Relaxed structures: Fm-3m LiCl(100) on I-42m NiSi3P4(100)

4 cells of LiCl(100) on 1 of NiSi3P4(100), with [001] along [010]; the film is strained by +1.7% and +1.4% in the plane and −0.8% along its normal. The learned potential PET-MAD placed the film on the substrate, for up to three pairs of terminations. DFT then relaxed up to 6 Å on each side of the interface, with the rest of the substrate held and the rest of the film rigid, and the same atoms of each slab alone.

The interface (32 Cl, 32 Li, 9 Ni, 36 P and 27 Si atoms), relaxed in r2SCAN+rVV10:
136
Lattice="5.1548 0 0 0 10.3379 0 0 0 57.6" pbc="T T F"
P 1.704 4.576 7.256
P 3.296 6.228 7.32
Si 2.792 2.784 8.312
Si 5.099 5.339 8.588
Si 2.261 7.88 8.658
Ni 0.871 9.695 8.988
P 1.3 1.422 9.547
P 4.037 9.04 9.647
P 3.863 3.975 9.921
P 1.308 6.384 10.069
Si 2.551 10.32 10.834
Si 5.148 2.533 11.046
Ni 2.603 5.135 11.235
Si 0.029 7.822 11.155
P 1.305 3.881 12.345
P 3.869 1.187 12.361
P 3.838 6.439 12.365
P 1.314 9.171 12.413
Ni 0 0 13.653
Si 2.577 2.584 13.653
Si 0 5.169 13.653
Si 2.577 7.753 13.653
P 1.245 1.228 14.898
P 3.91 9.11 14.898
P 3.823 3.942 14.985
P 1.332 6.396 14.985
Si 2.577 0 16.23
Si 0 2.584 16.23
Ni 2.577 5.169 16.23
Si 0 7.753 16.23
P 1.332 3.942 17.475
P 3.823 6.396 17.475
P 3.91 1.228 17.562
P 1.245 9.11 17.562
Ni 0 0 18.808
Si 2.577 2.584 18.808
Si 0 5.169 18.808
Si 2.577 7.753 18.808
P 1.245 1.228 20.053
P 3.823 3.942 20.14
P 1.332 6.396 20.14
P 3.91 9.11 20.053
Si 2.577 0 21.385
Si 0 2.584 21.385
Ni 2.577 5.169 21.385
Si 0 7.753 21.385
P 1.332 3.942 22.63
P 3.823 6.396 22.63
P 3.91 1.228 22.717
P 1.245 9.11 22.717
Ni 0 0 23.962
Si 2.577 2.584 23.962
Si 0 5.169 23.962
Si 2.577 7.753 23.962
P 1.302 1.173 25.201
P 3.778 3.967 25.308
P 1.342 6.428 25.264
P 3.825 9.18 25.253
Si 5.147 2.514 26.436
Si 0.022 7.844 26.466
Ni 2.567 5.281 26.633
Si 2.52 0.029 26.815
P 1.349 3.774 27.636
P 4.216 6.273 27.734
P 4.106 1.212 27.939
P 1.284 8.845 28.04
Si 2.225 6.759 28.395
Ni 0.89 0.505 28.706
Si 2.319 2.223 29.017
Si 0 4.79 29.141
P 3.316 3.963 30.29
P 1.785 5.663 30.328
Cl 3.826 1.031 32.659
Cl 1.275 8.861 32.671
Li 1.25 1.049 32.85
Cl 1.184 3.574 32.809
Cl 3.919 6.332 32.813
Li 3.836 3.585 32.872
Li 1.269 6.367 32.898
Li 3.843 8.851 32.889
Li 3.825 1.069 35.24
Cl 1.25 1.054 35.294
Li 1.237 3.648 35.278
Cl 3.813 3.646 35.304
Li 3.848 6.249 35.276
Cl 1.277 6.256 35.311
Li 1.258 8.842 35.251
Cl 3.837 8.852 35.306
Li 1.254 1.076 37.809
Cl 3.832 1.076 37.809
Cl 1.254 3.66 37.809
Li 3.832 3.66 37.809
Li 1.254 6.245 37.809
Cl 3.832 6.245 37.809
Cl 1.254 8.829 37.809
Li 3.832 8.829 37.809
Cl 1.254 1.076 40.33
Li 3.832 1.076 40.33
Li 1.254 3.66 40.33
Cl 3.832 3.66 40.33
Cl 1.254 6.245 40.33
Li 3.832 6.245 40.33
Li 1.254 8.829 40.33
Cl 3.832 8.829 40.33
Li 1.254 1.076 42.85
Cl 3.832 1.076 42.85
Cl 1.254 3.66 42.85
Li 3.832 3.66 42.85
Li 1.254 6.245 42.85
Cl 3.832 6.245 42.85
Cl 1.254 8.829 42.85
Li 3.832 8.829 42.85
Cl 1.254 1.076 45.371
Li 3.832 1.076 45.371
Li 1.254 3.66 45.371
Cl 3.832 3.66 45.371
Cl 1.254 6.245 45.371
Li 3.832 6.245 45.371
Li 1.254 8.829 45.371
Cl 3.832 8.829 45.371
Li 1.265 1.083 47.928
Cl 3.831 1.074 47.863
Cl 1.254 3.659 47.863
Li 3.843 3.668 47.928
Cl 3.831 6.243 47.863
Li 1.265 6.252 47.928
Cl 1.254 8.827 47.863
Li 3.843 8.837 47.928
Li 3.835 1.081 50.272
Li 1.257 3.665 50.272
Li 3.835 6.25 50.272
Li 1.257 8.834 50.272
Cl 1.257 1.075 50.446
Cl 3.834 3.66 50.446
Cl 1.257 6.244 50.446
Cl 3.834 8.829 50.446

The strained slab of Fm-3m LiCl(100) alone (32 Cl and 32 Li atoms), relaxed in r2SCAN+rVV10:
64
Lattice="5.1548 0 0 0 10.3379 0 0 0 30.72" pbc="T T F"
Cl 3.804 1.075 6.505
Cl 1.226 3.659 6.505
Cl 3.804 6.244 6.505
Cl 1.226 8.828 6.505
Li 1.225 1.077 6.678
Li 3.803 3.662 6.678
Li 1.225 6.246 6.678
Li 3.803 8.831 6.678
Li 3.803 1.076 9.023
Li 1.226 3.661 9.023
Li 3.803 6.245 9.023
Li 1.226 8.83 9.023
Cl 1.226 1.075 9.087
Cl 3.804 3.66 9.087
Cl 1.226 6.244 9.087
Cl 3.804 8.829 9.087
Li 1.226 1.076 11.579
Cl 3.803 1.076 11.579
Cl 1.226 3.661 11.579
Li 3.803 3.661 11.579
Li 1.226 6.245 11.579
Cl 3.803 6.245 11.579
Cl 1.226 8.83 11.579
Li 3.803 8.83 11.579
Cl 1.226 1.076 14.099
Li 3.803 1.076 14.099
Li 1.226 3.661 14.099
Cl 3.803 3.661 14.099
Cl 1.226 6.245 14.099
Li 3.803 6.245 14.099
Li 1.226 8.83 14.099
Cl 3.803 8.83 14.099
Li 1.226 1.076 16.62
Cl 3.803 1.076 16.62
Cl 1.226 3.661 16.62
Li 3.803 3.661 16.62
Li 1.226 6.245 16.62
Cl 3.803 6.245 16.62
Cl 1.226 8.83 16.62
Li 3.803 8.83 16.62
Cl 1.226 1.076 19.14
Li 3.803 1.076 19.14
Li 1.226 3.661 19.14
Cl 3.803 3.661 19.14
Cl 1.226 6.245 19.14
Li 3.803 6.245 19.14
Li 1.226 8.83 19.14
Cl 3.803 8.83 19.14
Cl 3.803 1.074 21.632
Cl 1.225 3.659 21.632
Cl 3.803 6.243 21.632
Cl 1.225 8.828 21.632
Li 1.237 1.084 21.697
Li 3.814 3.668 21.697
Li 1.237 6.253 21.697
Li 3.814 8.837 21.697
Li 3.806 1.081 24.042
Li 1.229 3.666 24.042
Li 3.806 6.25 24.042
Li 1.229 8.835 24.042
Cl 1.229 1.076 24.215
Cl 3.806 3.66 24.215
Cl 1.229 6.245 24.215
Cl 3.806 8.829 24.215

The interface (32 Cl, 32 Li, 9 Ni, 36 P and 27 Si atoms), relaxed in r2SCAN+rVV10:
136
Lattice="5.1548 0 0 0 10.3379 0 0 0 56" pbc="T T F"
P 4.309 2.112 6.529
P 0.665 3.817 6.508
Si 2.992 7.216 7.461
Si 2.526 2.878 7.686
Si 4.815 5.405 7.884
Ni 4.633 0.559 8.022
P 1.307 1.265 8.824
P 3.951 8.951 8.8
P 1.39 6.361 9.011
P 3.64 4.067 9.286
Si 2.655 10.29 10.117
Si 5.049 2.52 10.161
Si 0.144 7.797 10.215
Ni 2.431 5.259 10.575
P 1.215 3.823 11.534
P 3.898 6.489 11.513
P 3.894 1.187 11.566
P 1.304 9.158 11.577
Ni 0 0 12.824
Si 2.577 2.584 12.824
Si 0 5.169 12.824
Si 2.577 7.753 12.824
P 1.245 1.228 14.069
P 3.91 9.11 14.069
P 3.823 3.942 14.156
P 1.332 6.396 14.156
Si 2.577 0 15.402
Si 0 2.584 15.402
Ni 2.577 5.169 15.402
Si 0 7.753 15.402
P 1.332 3.942 16.647
P 3.823 6.396 16.647
P 3.91 1.228 16.734
P 1.245 9.11 16.734
Ni 0 0 17.979
Si 2.577 2.584 17.979
Si 0 5.169 17.979
Si 2.577 7.753 17.979
P 1.245 1.228 19.224
P 3.91 9.11 19.224
P 3.823 3.942 19.311
P 1.332 6.396 19.311
Si 2.577 0 20.556
Si 0 2.584 20.556
Ni 2.577 5.169 20.556
Si 0 7.753 20.556
P 1.332 3.942 21.802
P 3.823 6.396 21.802
P 3.91 1.228 21.889
P 1.245 9.11 21.889
Ni 0 0 23.134
Si 2.577 2.584 23.134
Si 0 5.169 23.134
Si 2.577 7.753 23.134
P 1.224 1.22 24.33
P 3.935 9.086 24.403
P 3.829 3.938 24.467
P 1.409 6.371 24.519
Si 5.144 2.544 25.685
Si 2.479 10.284 25.669
Si 0.084 7.778 25.809
Ni 2.816 5.223 25.903
P 1.255 4.035 26.84
P 3.644 1.268 26.973
P 3.788 6.774 27.168
P 1.28 9.144 27.185
Si 4.419 4.73 27.622
Ni 4.832 10.296 28.096
Si 2.204 2.552 28.279
Si 3.285 8.7 28.385
P 0.416 1.628 29.319
P 4.03 3.395 29.402
Cl 3.639 6.373 31.826
Cl 1.032 8.902 31.815
Cl 3.537 1.143 31.946
Li 1.016 1.128 31.994
Cl 1.102 3.848 31.954
Li 3.618 8.92 31.966
Li 3.626 3.847 32.064
Li 1.065 6.37 32.057
Cl 1.03 1.162 34.444
Li 3.613 1.154 34.419
Li 1.071 3.752 34.428
Li 3.643 6.356 34.401
Li 1.054 8.925 34.383
Cl 3.627 8.911 34.429
Cl 3.647 3.771 34.465
Cl 1.061 6.364 34.458
Li 1.054 1.173 36.955
Cl 3.631 1.173 36.955
Cl 1.054 3.758 36.955
Li 3.631 3.758 36.955
Li 1.054 6.342 36.955
Cl 3.631 6.342 36.955
Cl 1.054 8.927 36.955
Li 3.631 8.927 36.955
Cl 1.054 1.173 39.476
Li 3.631 1.173 39.476
Li 1.054 3.758 39.476
Cl 3.631 3.758 39.476
Cl 1.054 6.342 39.476
Li 3.631 6.342 39.476
Li 1.054 8.927 39.476
Cl 3.631 8.927 39.476
Li 1.054 1.173 41.997
Cl 3.631 1.173 41.997
Cl 1.054 3.758 41.997
Li 3.631 3.758 41.997
Li 1.054 6.342 41.997
Cl 3.631 6.342 41.997
Cl 1.054 8.927 41.997
Li 3.631 8.927 41.997
Cl 1.054 1.173 44.517
Li 3.631 1.173 44.517
Li 1.054 3.758 44.517
Cl 3.631 3.758 44.517
Cl 1.054 6.342 44.517
Li 3.631 6.342 44.517
Li 1.054 8.927 44.517
Cl 3.631 8.927 44.517
Cl 3.631 1.172 47.009
Cl 1.053 3.756 47.009
Cl 3.631 6.34 47.009
Cl 1.053 8.925 47.009
Li 1.065 1.181 47.074
Li 3.642 3.765 47.074
Li 1.065 6.35 47.074
Li 3.642 8.934 47.074
Li 3.635 1.178 49.419
Li 1.057 3.763 49.419
Li 3.635 6.347 49.419
Li 1.057 8.932 49.419
Cl 1.057 1.173 49.592
Cl 3.634 3.757 49.592
Cl 1.057 6.342 49.592
Cl 3.634 8.926 49.592
